Relaxed structures: P4/nmm PaAs2(001) on I4/mcm Ta2B(001)

2 cells of PaAs2(001) on 1 of Ta2B(001), with [1-10] along [010]; the film is strained by +2.0% and +2.0% in the plane and −1.3% along its normal. The learned potential PET-MAD placed the film on the substrate, for up to three pairs of terminations. DFT then relaxed up to 6 Å on each side of the interface, with the rest of the substrate held and the rest of the film rigid, and the same atoms of each slab alone.

The interface (16 As, 10 B, 8 Pa and 20 Ta atoms), relaxed in r2SCAN+rVV10:
54
Lattice="5.7682 0 0 0 5.7682 0 0 0 40.32" pbc="T T F"
B 0.002 0.001 7.096
B 2.888 2.881 7.093
Ta 1.908 0.979 7.73
Ta 4.792 1.908 7.73
Ta 0.984 3.866 7.726
Ta 3.866 4.789 7.726
B 2.887 2.885 8.924
B 0.002 5.767 8.924
Ta 3.855 0.969 10.169
Ta 0.97 1.915 10.169
Ta 4.799 3.854 10.169
Ta 1.915 4.799 10.169
B 2.885 2.883 11.419
B 0.002 5.767 11.42
Ta 1.932 0.953 12.589
Ta 4.816 1.93 12.589
Ta 0.955 3.837 12.59
Ta 3.839 4.814 12.59
B 2.885 2.883 13.844
B 0.001 5.767 13.841
Ta 3.853 0.966 15.007
Ta 0.969 1.915 15.007
Ta 4.802 3.851 15.007
Ta 1.918 4.8 15.007
B 2.885 2.883 16.119
B 0.002 5.767 16.121
Ta 1.86 1.024 17.411
Ta 4.744 1.857 17.411
Ta 1.027 3.908 17.411
Ta 3.911 4.741 17.411
As 2.886 2.882 19.213
As 0.001 5.766 19.213
Pa 0.001 2.882 20.212
Pa 2.885 5.766 20.212
As 1.441 1.444 22.359
As 4.328 1.433 22.358
As 1.448 4.321 22.358
As 4.328 4.323 22.358
Pa 2.887 2.88 24.565
Pa 0.003 5.764 24.565
As 0.004 2.882 25.217
As 2.888 5.766 25.217
As 2.888 2.881 27.474
As 0.004 5.765 27.474
Pa 0.004 2.878 28.128
Pa 2.888 5.762 28.128
As 1.439 1.423 30.364
As 4.325 1.434 30.361
As 1.441 4.318 30.361
As 4.324 4.307 30.364
Pa 2.884 2.882 32.547
Pa 0 5.766 32.547
As 5.767 2.883 33.274
As 2.883 5.768 33.274

The strained slab of P4/nmm PaAs2(001) alone (16 As and 8 Pa atoms), relaxed in r2SCAN+rVV10:
24
Lattice="5.7682 0 0 0 5.7682 0 0 0 26.88" pbc="T T F"
As 2.89 2.872 6.513
As 0.006 5.756 6.513
Pa 0.006 2.872 7.289
Pa 2.89 5.756 7.289
As 1.449 1.431 9.443
As 4.333 1.43 9.443
As 1.449 4.314 9.443
As 4.333 4.315 9.443
Pa 2.891 2.872 11.658
Pa 0.007 5.756 11.658
As 0.009 2.874 12.31
As 2.893 5.758 12.31
As 2.893 2.873 14.567
As 0.009 5.757 14.567
Pa 0.009 2.87 15.22
Pa 2.893 5.754 15.22
As 1.444 1.415 17.456
As 4.33 1.425 17.453
As 1.446 4.31 17.453
As 4.328 4.299 17.456
Pa 2.888 2.873 19.64
Pa 0.004 5.758 19.64
As 0.003 2.875 20.367
As 2.887 5.759 20.367

The interface (16 As, 10 B, 8 Pa and 20 Ta atoms), relaxed in r2SCAN+rVV10:
54
Lattice="5.7682 0 0 0 5.7682 0 0 0 40.32" pbc="T T F"
B 2.886 2.882 6.949
Ta 1.904 0.962 7.584
Ta 4.807 1.903 7.582
Ta 0.965 3.869 7.584
Ta 3.872 4.804 7.581
B 2.889 2.885 8.73
B 0.002 5.767 8.839
Ta 3.853 0.982 9.998
Ta 0.986 1.918 9.999
Ta 4.785 3.852 10
Ta 1.918 4.785 9.999
B 0.002 5.767 11.186
B 2.885 2.883 11.295
Ta 1.922 0.962 12.44
Ta 4.806 1.922 12.44
Ta 0.962 3.846 12.44
Ta 3.846 4.806 12.44
B 2.885 2.886 13.555
B 0.001 0.004 13.794
Ta 1.951 4.793 14.85
Ta 3.823 0.99 14.869
Ta 0.985 1.956 14.857
Ta 4.789 3.827 14.86
B 0.006 0.005 15.98
B 2.895 2.899 16.155
Ta 1.872 0.979 17.293
Ta 0.963 3.883 17.273
Ta 3.903 4.807 17.333
Ta 4.788 1.856 17.375
B 2.878 2.92 17.912
As 3.002 0.2 19.565
As 5.734 3.121 19.582
Pa 2.886 3.065 20.335
Pa 0.043 0.225 20.492
As 1.498 1.676 22.576
As 4.346 1.684 22.57
As 1.502 4.522 22.566
As 4.332 4.522 22.56
Pa 2.92 0.221 24.772
Pa 0.036 3.105 24.772
As 0.037 0.222 25.424
As 2.921 3.107 25.424
As 2.921 0.221 27.681
As 0.037 3.105 27.681
Pa 0.037 0.219 28.335
Pa 2.921 3.103 28.335
As 4.356 1.647 30.571
As 1.474 1.658 30.568
As 1.472 4.532 30.571
As 4.358 4.542 30.568
Pa 2.917 0.222 32.754
Pa 0.033 3.106 32.754
As 0.031 0.224 33.481
As 2.916 3.108 33.481

The interface (16 As, 10 B, 8 Pa and 20 Ta atoms), relaxed in r2SCAN+rVV10:
54
Lattice="5.7682 0 0 0 5.7682 0 0 0 40.32" pbc="T T F"
Ta 3.847 0.958 7.235
Ta 0.962 1.921 7.234
Ta 4.809 3.846 7.238
Ta 1.923 4.812 7.235
B 2.885 2.882 8.372
B 0.003 5.767 8.375
Ta 1.903 0.982 9.61
Ta 4.787 1.903 9.61
Ta 0.983 3.865 9.61
Ta 3.867 4.787 9.61
B 2.885 2.883 10.845
B 0.001 5.767 10.844
Ta 3.846 0.962 12.048
Ta 0.962 1.922 12.048
Ta 4.806 3.846 12.048
Ta 1.922 4.806 12.048
B 0.001 0 13.236
B 2.885 2.884 13.234
Ta 1.923 0.962 14.472
Ta 4.806 1.922 14.472
Ta 0.964 3.846 14.472
Ta 3.847 4.805 14.472
B 0.001 -0.001 15.721
B 2.885 2.883 15.721
Ta 3.861 0.975 16.949
Ta 0.976 1.908 16.949
Ta 4.793 3.86 16.949
Ta 1.91 4.792 16.949
B 0.002 0 17.524
B 2.885 2.883 17.525
As 0.002 2.883 19.217
As 2.887 5.766 19.217
Pa 2.887 2.883 19.951
Pa 0.003 5.768 19.951
As 1.444 1.439 22.163
As 4.324 1.439 22.164
As 1.449 4.333 22.164
As 4.337 4.314 22.163
Pa 0.006 2.88 24.368
Pa 2.89 5.764 24.368
As 2.892 2.882 25.02
As 0.007 5.766 25.02
As 0.007 2.881 27.277
As 2.892 5.765 27.277
Pa 2.892 2.878 27.931
Pa 0.007 5.763 27.931
As 1.444 1.434 30.164
As 4.327 1.423 30.167
As 1.443 4.307 30.167
As 4.329 4.318 30.164
Pa 0.003 2.882 32.35
Pa 2.887 5.766 32.35
As 2.886 2.884 33.077
As 0.002 5.768 33.077
